Relaxed surfaces of SrGa12O19 (P63mc)

Miller indices refer to the conventional cell with roughly a = 5.9 Å, c = 23.1 Å. A slab's termination, or an adsorbate's site, needn't be the most stable one. Unless it was free, the lattice is the bulk crystal's, which may come from another functional.

A (11-27) slab (120 Ga, 190 O and 10 Sr atoms), relaxed in r2SCAN with the first 169 atoms held:
320
Lattice="10.0407 0 0 5.0204 30.5326 0 0 0 29.684" pbc="T T F"
O 5.066 6.392 12.04
O 10.041 6.383 12.032
O 12.574 21.685 12.011
O 7.553 21.633 12.07
O 2.488 0.123 12.232
Ga 5.02 10.879 12.151
O 10.041 15.337 12.237
O 7.509 0.073 12.289
O 4.977 15.364 12.261
O 4.241 9.078 12.355
O 13.388 24.237 12.394
O 8.483 24.278 12.43
O 9.262 8.945 12.505
Ga 11.714 20.014 12.517
Ga 11.714 11.341 12.562
O 10.955 18.126 12.598
Ga 4.173 22.368 12.646
Sr 1.673 2.738 12.67
O 6.849 2.771 12.698
Ga 8.346 7.089 12.66
Ga 4.178 13.714 12.72
Ga 9.199 13.701 12.734
Ga 9.193 22.343 12.674
Ga 13.377 28.974 12.727
Ga 5.02 2.872 12.789
O 5.934 17.948 12.799
Ga 6.694 24.716 12.82
O 3.457 11.764 12.938
Ga 6.694 16.042 12.863
O 14.279 27.093 12.867
O 8.367 11.817 12.986
O 9.259 26.967 13.009
O 7.508 5.455 13.094
O 5.02 20.686 13.115
O 9.995 20.696 13.123
O 2.488 5.403 13.153
Ga 10.041 25.182 13.234
O 2.532 14.426 13.315
O 5.02 29.641 13.32
O 10.084 29.667 13.344
O 7.552 14.376 13.372
O 10.82 23.381 13.438
O 1.558 8.048 13.513
O 6.694 8.007 13.476
Ga 8.367 3.785 13.6
O 5.799 23.248 13.588
Ga 13.388 25.644 13.645
O 9.127 1.897 13.681
Ga 5.868 6.139 13.729
Ga 6.715 21.393 13.743
Ga 10.888 6.114 13.757
Ga 6.705 12.744 13.81
Sr 3.347 17.041 13.753
O 8.212 17.074 13.781
Ga 5.863 28.004 13.817
Ga 10.883 28.017 13.803
O 4.106 1.719 13.882
Ga 3.347 8.487 13.903
O 5.802 10.864 13.95
Ga 10.041 17.176 13.872
Ga 8.367 30.345 13.946
O 11.604 26.067 14.021
O 10.823 10.737 14.092
O 6.694 26.12 14.069
O 5.02 4.457 14.198
O 10.086 4.466 14.206
O 12.574 19.707 14.236
O 7.553 19.759 14.177
Ga 10.041 8.953 14.317
O 5.02 13.411 14.403
O 9.997 13.438 14.427
O 12.529 28.729 14.398
O 9.262 7.152 14.521
O 7.509 28.679 14.455
O 8.367 22.311 14.559
O 13.503 22.352 14.596
O 4.241 7.019 14.671
Ga 6.694 9.415 14.728
Ga 6.694 18.088 14.683
Sr 6.694 0.812 14.835
Ga 3.326 5.163 14.826
O 5.934 16.2 14.764
Ga 4.173 20.417 14.84
Ga 9.193 20.442 14.812
O 1.828 0.845 14.864
Ga 4.178 11.775 14.9
Ga 9.199 11.788 14.886
Ga 8.356 27.048 14.893
Ga 10.041 0.946 14.955
Ga 11.714 14.116 15.029
O 10.955 16.022 14.965
Ga 11.714 22.79 14.986
O 9.259 25.167 15.033
O 8.477 9.838 15.104
O 3.347 9.891 15.152
O 4.239 25.041 15.175
O 2.488 3.529 15.26
O 7.508 3.477 15.318
O 4.975 18.77 15.289
O 10.041 18.76 15.281
Ga 5.02 23.256 15.4
O 2.532 12.45 15.538
O 7.552 12.5 15.481
O 5.064 27.741 15.51
O 10.041 27.715 15.486
O 1.673 6.081 15.642
O 5.799 21.455 15.604
O 6.578 6.122 15.679
Ga 3.347 1.858 15.766
O 10.82 21.322 15.754
Ga 8.367 23.718 15.811
O 9.127 30.503 15.847
Ga 0.847 4.212 15.895
Ga 5.868 4.188 15.923
O 3.192 15.148 15.947
Sr 8.367 15.115 15.918
Ga 11.735 19.466 15.909
Ga 11.725 10.818 15.976
Ga 5.02 15.25 16.038
Ga 5.863 26.091 15.969
Ga 10.883 26.078 15.983
O 14.147 30.325 16.047
Ga 8.367 6.561 16.069
O 10.823 8.938 16.116
Ga 13.388 28.419 16.112
O 6.584 24.141 16.187
O 11.714 24.194 16.235
O 5.802 8.811 16.258
O 12.574 17.833 16.343
O 5.066 2.54 16.372
O 10.041 2.531 16.364
O 7.553 17.78 16.401
Ga 5.02 7.027 16.483
O 4.977 11.512 16.593
O 10.041 11.485 16.569
O 7.509 26.803 16.564
O 12.529 26.753 16.621
O 4.241 5.226 16.687
O 13.388 20.385 16.725
O 9.262 5.093 16.837
Ga 11.714 16.162 16.849
O 8.483 20.426 16.762
Ga 1.673 7.488 16.894
O 10.955 14.274 16.93
Ga 8.346 3.237 16.992
Ga 4.173 18.516 16.978
Ga 9.193 18.491 17.006
Sr 6.694 29.419 17.001
O 11.869 29.451 17.03
Ga 9.199 9.849 17.066
Ga 4.178 9.861 17.052
O 5.934 14.096 17.13
Ga 13.377 25.121 17.059
Ga 10.041 29.553 17.121
Ga 6.694 12.189 17.195
Ga 6.694 20.864 17.152
O 4.239 23.241 17.199
O 3.457 7.912 17.27
O 8.367 7.965 17.318
O 9.259 23.115 17.341
O 7.508 1.603 17.426
O 5.02 16.834 17.447
O 2.488 1.551 17.484
O 9.995 16.843 17.455
O 2.532 10.574 17.647
Ga 10.041 21.33 17.566
O 7.552 10.524 17.704
O 5.02 25.788 17.652
O 10.084 25.815 17.676
O 9.781 10.459 7.533
Ga 8.34 10.624 8.536
O 7.496 8.972 8.741
O 2.644 9.416 8.671
O 5.271 24.788 8.664
Ga 10.994 9.944 8.794
O 6.751 11.578 8.954
O 11.491 11.891 9.162
O 5.495 14.395 9.402
O 8.855 5.72 9.457
Ga 8.538 7.562 9.531
Ga 5.976 9.919 9.522
O 8.139 20.661 9.584
Ga 6.756 25.037 9.588
O 10.133 8.447 9.805
Sr 13.418 20.963 9.754
O 7.672 23.435 9.776
O 12.629 23.39 9.819
O 5.043 8.37 9.879
Ga 3.063 12.062 9.862
O 10.629 14.553 9.851
Ga 10.039 12.781 10.042
Ga 9.772 21.027 10.039
O 9.969 17.343 10.112
Ga 4.175 24.298 10.066
O 8.329 26.029 10.084
O 9.174 11.055 10.209
Ga 6.594 13.146 10.186
Ga 3.278 8.839 10.269
O 4.382 10.929 10.256
O 13.548 26.176 10.257
O 5.658 20.043 10.398
O 11.155 19.997 10.413
Ga 6.722 21.683 10.41
Ga 4.353 15.231 10.499
Ga 9.162 15.655 10.545
O 8.349 13.646 10.559
Ga 9.086 24.365 10.581
O 9.69 28.761 10.551
O 1.727 4.469 10.72
Ga 10.045 4.969 10.668
Sr 6.727 4.797 10.798
O 3.242 13.638 10.837
O 5.034 22.624 10.829
O 2.525 7.249 10.914
O 2.731 16.215 10.881
Ga 11.583 17.684 10.857
O 10.067 22.692 10.903
Ga 11.952 26.555 10.908
O 14.451 28.883 10.932
O 7.437 7.307 11.024
O 10.128 1.149 11.11
O 7.525 16.332 11.12
Ga 5.007 27.153 11.118
O 10.795 25.168 11.297
O 5.832 25.326 11.272
Ga 8.471 27.626 11.33
O 4.336 3.842 11.413
Ga 3.191 5.483 11.444
O 1.802 9.917 11.353
O 6.62 9.972 11.375
Ga 10.977 8.161 11.512
Ga 11.684 14.615 11.545
Sr 8.171 18.59 11.466
O 3.153 18.941 11.513
Ga 11.852 23.378 11.518
O 8.964 3.642 11.581
Ga 5.772 8.069 11.638
Ga 10.813 29.698 11.647
O 6.7 27.907 11.706
Ga 5.858 30.092 11.651
Ga 8.396 10.433 11.772
O 10.778 12.76 11.83
Ga 8.592 1.692 11.889
O 5.787 12.66 11.881
Ga 4.978 19.193 11.861
O 11.802 28.011 11.964
Ga 8.586 0.059 17.831
O 6.829 4.267 17.786
O 5.739 19.467 17.843
O 10.799 19.56 17.765
O 1.716 4.332 17.957
Ga 10.11 12.991 17.985
O 8.368 13.474 17.982
Ga 13.418 21.755 17.968
Ga 0.865 2.097 18.092
Ga 5.763 2.728 18.114
Ga 10.784 24.136 18.099
O 13.982 28.528 18.097
Ga 6.677 17.462 18.235
Ga 5.955 24.033 18.23
O 5.567 6.836 18.334
Ga 6.77 8.998 18.273
O 11.635 22.236 18.319
O 6.831 22.308 18.323
Ga 8.215 26.71 18.283
O 9.372 28.385 18.322
Ga 3.467 4.733 18.418
O 10.885 6.882 18.441
Sr 3.579 13.277 18.368
O 0.142 0.447 18.563
Ga 10.08 5.009 18.584
O 12.562 15.895 18.589
O 9.522 3.236 18.737
O 5.03 9.462 18.74
O 12.455 24.894 18.677
O 9.944 9.489 18.822
O 8.255 18.562 18.838
O 7.561 24.939 18.779
Ga 7.095 6.132 18.939
O 7.733 15.987 18.935
Sr 11.766 27.437 18.925
O 6.068 12.486 18.983
Ga 6.637 14.244 18.957
O 3.325 18.679 19.019
Ga 5.015 27.243 19.035
O 6.748 27.707 18.978
Ga 4.083 7.94 19.131
O 4.526 3.454 19.194
Ga 11.538 10.352 19.176
O 11.216 12.182 19.233
Ga 4.163 16.425 19.179
Ga 9.358 16.886 19.218
O 9.372 21.284 19.448
O 8.731 5.85 19.546
Ga 11.622 19.011 19.478
O 4.188 21.198 19.52
Ga 8.284 23.339 19.469
Ga 9.226 7.87 19.639
Ga 5.017 19.434 19.628
O 3.286 6.289 19.687
O 7.384 8.018 19.739
O 5.03 14.903 19.667
O 5.558 17.678 19.83
O 10.054 23.82 19.832
O 2.571 8.909 19.898
Ga 8.111 20.065 19.866
O 5.112 23.769 19.913
Ga 1.733 7.255 20.145
Ga 10.989 22.266 20.194
Ga 13.552 24.635 20.19
O 13.868 26.479 20.233
O 10.465 17.859 20.268
O 6.486 20.328 20.52
O 11.772 20.625 20.732
Ga 5.97 22.231 20.944
O 12.509 23.229 20.96
O 10.306 7.514 21.079
O 7.635 22.829 21.069
Ga 13.349 21.568 21.191
O 4.745 21.74 22.194

A (11-24) slab (96 Ga, 152 O and 8 Sr atoms), relaxed in r2SCAN with the first 102 atoms held:
256
Lattice="10.0407 0 0 0 25.5929 0 0 0 25.72" pbc="T T F"
O 7.508 8.957 11.022
Ga 3.347 12.094 11.034
O 2.533 21.753 11.022
Ga 6.694 24.891 11.034
Ga 0.842 2.74 11.147
O 2.488 8.922 11.091
Ga 9.199 15.537 11.147
O 7.553 21.718 11.091
Ga 5.863 2.732 11.164
Ga 4.178 15.528 11.164
Sr 1.673 6.221 11.301
O 6.849 6.26 11.321
Ga 0 12.65 11.317
Sr 8.367 19.018 11.301
O 3.192 19.056 11.321
Ga 0 25.447 11.317
Ga 5.02 6.381 11.382
Ga 5.02 19.178 11.382
O 2.488 3.58 11.542
Ga 0.847 9.762 11.495
Ga 5.868 9.779 11.463
O 7.552 16.377 11.542
Ga 4.173 22.576 11.463
Ga 9.193 22.559 11.495
Ga 3.347 0.405 11.597
O 7.509 3.546 11.61
Ga 6.694 13.201 11.597
O 2.532 16.343 11.61
O 1.564 0.91 11.853
O 6.694 0.973 11.886
Ga 8.367 7.469 11.935
O 8.477 13.706 11.853
O 3.347 13.77 11.886
Ga 1.673 20.266 11.935
O 9.262 10.96 11.971
O 0.779 23.757 11.971
O 4.241 10.87 12.15
O 5.799 23.666 12.15
O 0.045 8.283 12.349
O 5.02 8.272 12.343
O 5.02 21.068 12.343
O 9.995 21.079 12.349
Ga 8.356 2.079 12.448
Ga 1.684 14.876 12.448
O 9.127 5.664 12.493
O 0.914 18.46 12.493
O 4.106 5.543 12.732
O 5.934 18.339 12.732
Ga 3.326 9.114 12.771
Ga 6.715 21.911 12.771
O 0 2.875 12.852
O 5.064 2.907 12.868
O 0 15.672 12.852
O 4.977 15.703 12.868
O 9.259 0.296 13.06
O 0.782 13.093 13.06
O 4.239 0.21 13.23
O 5.802 13.006 13.23
Ga 3.347 3.715 13.279
O 1.673 10.21 13.328
Ga 6.694 16.512 13.279
O 8.367 23.006 13.328
O 6.578 10.258 13.353
O 3.462 23.055 13.353
O 2.488 7.644 13.606
Ga 8.367 10.781 13.618
O 7.553 20.44 13.606
Ga 1.673 23.578 13.618
Ga 0.842 1.419 13.748
Ga 5.863 1.427 13.731
O 7.508 7.608 13.675
Ga 4.178 14.224 13.731
Ga 9.199 14.215 13.748
O 2.533 20.405 13.675
O 1.828 4.947 13.905
Sr 6.694 4.908 13.885
Ga 5.02 11.337 13.901
Sr 3.347 17.705 13.885
O 8.212 17.743 13.905
Ga 5.02 24.134 13.901
Ga 0 5.068 13.966
Ga 0.847 8.466 14.047
Ga 0 17.865 13.966
Ga 9.193 21.262 14.047
O 7.509 2.267 14.126
Ga 5.868 8.449 14.079
O 2.532 15.064 14.126
Ga 4.173 21.246 14.079
O 2.488 2.233 14.194
Ga 1.673 11.888 14.181
O 7.552 15.03 14.194
Ga 8.367 24.685 14.181
O 3.457 12.393 14.437
O 6.584 25.189 14.437
Ga 3.347 6.156 14.519
O 8.367 12.457 14.47
Ga 6.694 18.953 14.519
O 1.673 25.253 14.47
O 4.241 9.647 14.555
O 5.799 22.444 14.555
O 9.262 9.557 14.734
O 0.779 22.353 14.734
O 9.461 2.827 7.741
O 5 5.774 7.702
O 0.58 15.624 7.741
O 5.04 18.57 7.702
O 8.666 0.07 8.025
O 1.375 12.866 8.025
O 3.625 0.077 8.143
O 6.416 12.873 8.143
O 4.5 2.879 8.182
O 5.541 15.676 8.182
O 2.611 10.004 8.261
O 7.43 22.8 8.261
Ga 3.381 6.077 8.404
Ga 6.66 18.873 8.404
O 1.993 7.412 8.527
O 7.338 10.153 8.482
O 8.048 20.209 8.527
O 2.703 22.949 8.482
Ga 0.662 3.737 8.594
Ga 5.813 4.251 8.571
Ga 9.379 16.534 8.594
Ga 4.228 17.048 8.571
Ga 1.986 0.496 8.762
Ga 5.133 1.191 8.8
Ga 8.51 1.69 8.844
O 2.297 4.656 8.79
Ga 1.51 11.287 8.785
Ga 8.055 13.292 8.762
Ga 4.908 13.987 8.8
Ga 1.531 14.487 8.844
O 7.744 17.453 8.79
Ga 8.531 24.084 8.785
O 7.44 5.009 8.925
Sr 6.79 7.49 8.899
O 2.6 17.806 8.925
Sr 3.251 20.286 8.899
Ga 0.375 7.977 9.049
Ga 5.832 11.162 8.973
Ga 9.665 20.773 9.049
Ga 4.209 23.958 8.973
O 6.728 2.143 9.249
O 3.312 14.939 9.249
O 1.756 2.22 9.287
O 8.284 15.017 9.287
O 4.258 12.246 9.391
O 5.783 25.042 9.391
Ga 3.346 8.845 9.452
Ga 6.695 21.641 9.452
O 0.112 9.705 9.587
O 9.141 12.142 9.589
O 9.928 22.502 9.587
O 0.899 24.938 9.589
O 5.06 9.533 9.696
O 4.98 22.33 9.696
Ga 3.382 3.311 9.816
Ga 6.659 16.108 9.816
O 4.027 7.016 9.937
O 9.217 6.983 9.891
O 0.824 19.779 9.891
O 6.014 19.812 9.937
Ga 8.328 10.423 10.054
Ga 1.713 23.219 10.054
O 0.033 4.264 10.259
O 4.974 4.291 10.325
O 5.067 17.088 10.325
O 10.007 17.061 10.259
O 4.252 1.608 10.5
O 5.789 14.405 10.5
O 9.326 1.53 10.615
Ga 8.278 4.944 10.639
O 0.715 14.327 10.615
Ga 1.763 17.741 10.639
O 1.594 11.55 10.724
O 6.659 11.518 10.748
O 3.382 24.314 10.748
O 8.447 24.346 10.724
O 4.168 4.392 14.931
O 0.068 6.957 14.888
O 5.872 17.188 14.931
O 9.973 19.754 14.888
Ga 3.191 0.744 15.141
O 5.031 7.046 15.054
Ga 6.85 13.54 15.141
O 5.01 19.843 15.054
O 8.947 4.368 15.161
O 1.094 17.165 15.161
Ga 8.423 7.772 15.445
Ga 1.618 20.568 15.445
O 4.951 1.524 15.504
O 10.005 1.5 15.518
O 0.036 14.296 15.518
O 5.09 14.32 15.504
O 5.729 11.809 15.726
O 4.312 24.605 15.726
O 6.866 8.847 15.75
O 0.814 11.58 15.798
O 3.174 21.643 15.75
O 9.227 24.376 15.798
Ga 8.203 2.545 15.98
Ga 1.837 15.342 15.98
O 1.769 8.959 16.145
O 8.271 21.755 16.145
O 6.654 3.749 16.19
O 3.386 16.545 16.19
Ga 4.933 3.326 16.262
Ga 4.131 12.793 16.263
Ga 5.108 16.122 16.262
Ga 5.909 25.589 16.263
O 2.634 6.37 16.354
Ga 3.488 9.618 16.379
O 7.406 19.166 16.354
Ga 6.553 22.415 16.379
O 7.519 6.459 16.476
Ga 9.839 10.068 16.48
O 2.521 19.255 16.476
Ga 0.202 22.864 16.48
Ga 0.922 0.093 16.672
Ga 0.911 7.168 16.702
Ga 6.551 10.393 16.711
Ga 9.119 12.889 16.672
Ga 9.129 19.965 16.702
Ga 3.49 23.19 16.711
O 7.33 1.018 16.834
O 2.451 1.064 16.794
Sr 1.299 3.357 16.775
Ga 5.855 7.429 16.766
O 2.71 13.814 16.834
O 7.59 13.861 16.794
Sr 8.741 16.154 16.775
Ga 4.186 20.225 16.766
O 8.264 11.037 16.949
O 1.777 23.834 16.949
Ga 8.632 5.027 16.996
Ga 1.409 17.824 16.996
O 9.484 8.374 17.063
O 0.557 21.171 17.063
O 3.267 11.337 17.152
O 6.773 24.133 17.152
O 5.074 9.302 17.317
O 4.967 22.098 17.317
Ga 1.708 12.38 17.37
Ga 8.333 25.176 17.37
O 8.967 3.304 17.516
Ga 3.787 5.547 17.505
O 0.269 5.668 17.492
O 1.074 16.1 17.516
Ga 6.253 18.344 17.505
O 9.772 18.465 17.492
O 3.72 3.764 17.596
O 6.321 16.56 17.596
O 5.076 6.543 18.13
O 4.965 19.34 18.13
O 0.148 12.554 18.151
O 9.892 25.35 18.151

A (11-24) slab (96 Ga, 152 O and 8 Sr atoms), relaxed in r2SCAN with the first 102 atoms held:
256
Lattice="10.0407 0 0 0 25.5929 0 0 0 25.7418" pbc="T T F"
O 9.259 5.548 11.001
O 0.782 18.345 11.001
O 4.239 5.462 11.171
Ga 3.347 8.968 11.22
O 5.802 18.259 11.171
Ga 6.694 21.764 11.22
O 3.462 2.714 11.294
O 8.367 2.665 11.269
O 1.673 15.462 11.269
O 6.578 15.511 11.294
O 7.553 0.1 11.547
O 2.488 12.896 11.547
O 2.533 0.064 11.617
Ga 1.673 3.237 11.559
O 7.508 12.861 11.617
Ga 8.367 16.034 11.559
Ga 0.842 6.671 11.689
Ga 5.863 6.679 11.672
Ga 4.178 19.476 11.672
Ga 9.199 19.467 11.689
Ga 5.02 3.793 11.842
O 1.828 10.199 11.846
Sr 6.694 10.16 11.826
Ga 5.02 16.59 11.842
Sr 3.347 22.957 11.826
O 8.212 22.995 11.846
Ga 0 10.321 11.908
Ga 0 23.117 11.908
Ga 4.173 0.905 12.021
Ga 9.193 0.922 11.988
Ga 0.847 13.718 11.988
Ga 5.868 13.702 12.021
Ga 8.367 4.344 12.122
O 2.488 7.485 12.135
O 7.509 7.52 12.067
Ga 1.673 17.141 12.122
O 2.532 20.316 12.067
O 7.552 20.282 12.135
O 6.584 4.849 12.378
O 1.673 4.913 12.411
O 3.457 17.645 12.378
O 8.367 17.709 12.411
O 5.799 2.103 12.497
Ga 3.347 11.409 12.46
O 4.241 14.899 12.497
Ga 6.694 24.205 12.46
O 0.779 2.013 12.675
O 9.262 14.809 12.675
O 0 12.211 12.868
O 5.066 12.222 12.874
O 0 25.007 12.868
O 4.975 25.018 12.874
Ga 3.336 6.019 12.973
O 4.106 9.603 13.018
Ga 6.705 18.815 12.973
O 5.934 22.4 13.018
Ga 1.695 0.257 13.296
O 9.127 9.482 13.257
Ga 8.346 13.053 13.296
O 0.914 22.278 13.257
O 0.044 6.846 13.393
O 5.02 6.814 13.377
O 5.02 19.611 13.377
O 9.997 19.642 13.393
O 4.239 4.235 13.586
O 5.802 17.032 13.586
O 9.259 4.149 13.755
Ga 8.367 7.655 13.804
O 0.782 16.946 13.755
Ga 1.673 20.451 13.804
O 3.347 1.352 13.853
O 8.483 1.401 13.878
O 6.694 14.149 13.853
O 1.558 14.198 13.878
Ga 6.694 1.924 14.143
O 7.508 11.583 14.131
Ga 3.347 14.721 14.143
O 2.533 24.38 14.131
O 2.488 11.548 14.201
O 7.553 24.344 14.201
Ga 0.842 5.366 14.256
Ga 5.863 5.358 14.273
Ga 4.178 18.154 14.273
Ga 9.199 18.163 14.256
Ga 0 2.48 14.426
Sr 1.673 8.847 14.41
O 6.849 8.886 14.43
Ga 0 15.276 14.426
Sr 8.367 21.644 14.41
O 3.192 21.682 14.43
Ga 5.02 9.007 14.492
Ga 5.02 21.804 14.492
Ga 0.847 12.389 14.605
Ga 5.868 12.405 14.572
Ga 4.173 25.202 14.572
Ga 9.193 25.185 14.605
Ga 3.347 3.031 14.706
O 2.488 6.207 14.651
O 7.509 6.172 14.719
Ga 6.694 15.827 14.706
O 2.532 18.969 14.719
O 7.552 19.003 14.651
O 0.154 2.55 7.588
O 5.084 8.571 7.617
O 9.887 15.346 7.588
O 4.956 21.368 7.617
O 3.723 11.346 8.145
O 6.318 24.142 8.145
O 0.286 9.442 8.233
Ga 3.791 9.561 8.241
O 8.964 11.799 8.224
O 9.755 22.238 8.233
Ga 6.25 22.358 8.241
O 1.077 24.596 8.224
Ga 1.713 2.728 8.369
O 5.086 5.812 8.421
Ga 8.328 15.524 8.369
O 4.955 18.608 8.421
O 3.276 3.766 8.576
O 6.764 16.563 8.576
O 9.48 6.735 8.657
O 0.561 19.532 8.657
O 8.271 4.077 8.791
Ga 8.661 10.073 8.751
O 1.769 16.874 8.791
Ga 1.38 22.87 8.751
O 2.713 1.292 8.905
O 7.592 1.255 8.941
Sr 1.301 11.762 8.932
O 2.449 14.052 8.941
O 7.328 14.089 8.905
Sr 8.74 24.558 8.932
Ga 6.562 4.728 9.036
Ga 5.865 7.686 8.979
Ga 3.479 17.524 9.036
Ga 4.176 20.482 8.979
Ga 9.119 2.231 9.064
Ga 0.91 7.944 9.05
Ga 0.922 15.028 9.064
Ga 9.131 20.741 9.05
Ga 9.85 5.053 9.253
Ga 3.495 5.487 9.346
O 7.526 8.667 9.279
Ga 0.19 17.849 9.253
Ga 6.546 18.284 9.346
O 2.515 21.464 9.279
O 2.638 8.749 9.397
O 7.402 21.546 9.397
Ga 4.137 2.317 9.473
Ga 4.93 11.793 9.481
Ga 5.904 15.113 9.473
Ga 5.111 24.589 9.481
O 1.778 6.145 9.564
O 6.648 11.365 9.564
O 8.263 18.941 9.564
O 3.392 24.161 9.564
Ga 8.195 12.56 9.756
Ga 1.845 25.357 9.756
O 0.818 3.53 9.94
O 9.222 16.327 9.94
O 5.735 3.306 10.013
O 6.869 6.279 9.998
O 4.306 16.102 10.013
O 3.171 19.075 9.998
O 0.031 0.813 10.227
O 5.092 0.794 10.237
O 4.949 13.59 10.237
O 10.01 13.61 10.227
Ga 8.44 7.348 10.296
Ga 1.601 20.145 10.296
Ga 6.846 1.585 10.59
O 8.953 10.761 10.589
Ga 3.194 14.382 10.59
O 1.087 23.557 10.589
O 5.038 8.085 10.693
O 5.003 20.882 10.693
O 0.075 8.135 10.831
O 4.167 10.727 10.814
O 9.965 20.932 10.831
O 5.874 23.524 10.814
O 1.592 3.572 15.02
O 6.659 3.603 14.997
O 3.382 16.4 14.997
O 8.449 16.368 15.02
O 0.714 0.789 15.112
Ga 8.281 10.177 15.094
O 9.326 13.586 15.112
Ga 1.76 22.973 15.094
O 5.79 0.711 15.244
O 4.251 13.507 15.244
O 4.97 10.815 15.426
O 5.071 23.611 15.426
O 0.034 10.867 15.487
O 10.007 23.664 15.487
Ga 8.324 4.7 15.676
Ga 1.717 17.496 15.676
O 4.021 8.14 15.817
O 6.02 20.936 15.817
O 9.213 8.142 15.856
Ga 3.363 11.82 15.935
O 0.828 20.938 15.856
Ga 6.678 24.617 15.935
O 9.14 2.981 16.148
O 5.062 5.598 16.051
O 0.9 15.778 16.148
O 4.978 18.394 16.051
O 0.11 5.419 16.155
O 9.931 18.216 16.155
Ga 3.351 6.292 16.284
Ga 6.69 19.089 16.284
O 4.256 2.878 16.352
O 5.785 15.674 16.352
O 8.291 0.117 16.464
O 3.318 0.182 16.483
O 1.75 12.913 16.464
O 6.723 12.979 16.483
Ga 0.369 7.147 16.7
Ga 9.671 19.944 16.7
Ga 5.829 3.966 16.766
Sr 6.786 7.613 16.823
O 7.431 10.117 16.819
Ga 4.212 16.763 16.766
Sr 3.255 20.409 16.823
O 2.609 22.913 16.819
Ga 1.534 0.634 16.888
Ga 4.908 1.141 16.938
Ga 8.506 13.43 16.888
Ga 5.132 13.938 16.938
Ga 8.053 1.842 16.985
Ga 1.524 3.838 16.956
O 2.295 10.483 16.979
Ga 1.988 14.639 16.985
Ga 8.517 16.634 16.956
O 7.746 23.279 16.979
O 1.986 7.711 17.227
Ga 5.817 10.873 17.207
Ga 0.653 11.385 17.155
O 8.055 20.508 17.227
Ga 4.224 23.669 17.207
Ga 9.388 24.182 17.155
O 7.341 4.966 17.255
O 2.7 17.763 17.255
Ga 3.364 9.049 17.363
Ga 6.677 21.845 17.363
O 2.617 5.127 17.476
O 7.423 17.923 17.476
O 6.411 2.25 17.602
O 4.501 12.241 17.55
O 3.63 15.047 17.602
O 5.539 25.037 17.55
O 1.38 2.254 17.706
O 8.661 15.05 17.706
O 9.448 12.297 18
O 0.592 25.094 18
O 4.988 9.36 18.06
O 5.053 22.156 18.06
